Relaxed structures from a DFT study of gaseous MgCl(OMe); name: chloro(methoxo)magnesium

They can include metastable forms and fragments. An ion may have rearranged or come apart. Learned potentials proposed many of the starting structures.

The neutral form of MgCl(OMe) (1 C, 1 Cl, 3 H, 1 Mg and 1 O atoms, singlet), relaxed in ωB97X-D3(BJ):
7
pbc="F F F"
Mg 0.92 -1.317 -1.024
Cl 1.968 -2.828 -2.186
C -0.596 0.855 0.663
O 0.074 -0.1 -0.088
H -0.968 0.433 1.606
H 0.061 1.699 0.913
H -1.46 1.258 0.116

The cation of MgCl(OMe) (1 C, 1 Cl, 3 H, 1 Mg and 1 O atoms, charge +1, doublet), relaxed in ωB97X-D3(BJ):
7
pbc="F F F"
Mg 0.976 -1.328 -1.129
Cl 1.932 -3.005 -2.011
C -0.604 0.835 0.692
O 0.078 0.188 -0.275
H -0.849 0.236 1.568
H -0.037 1.764 0.938
H -1.495 1.31 0.217

The anion of MgCl(OMe) (1 C, 1 Cl, 3 H, 1 Mg and 1 O atoms, charge -1, doublet), relaxed in ωB97X-D3(BJ):
7
pbc="F F F"
Mg 1.545 -1.24 -0.708
Cl 0.611 -1.048 -2.822
C -0.45 0.47 0.701
O 0.673 -0.331 0.668
H -0.947 0.571 -0.281
H -1.215 0.082 1.402
H -0.217 1.498 1.041
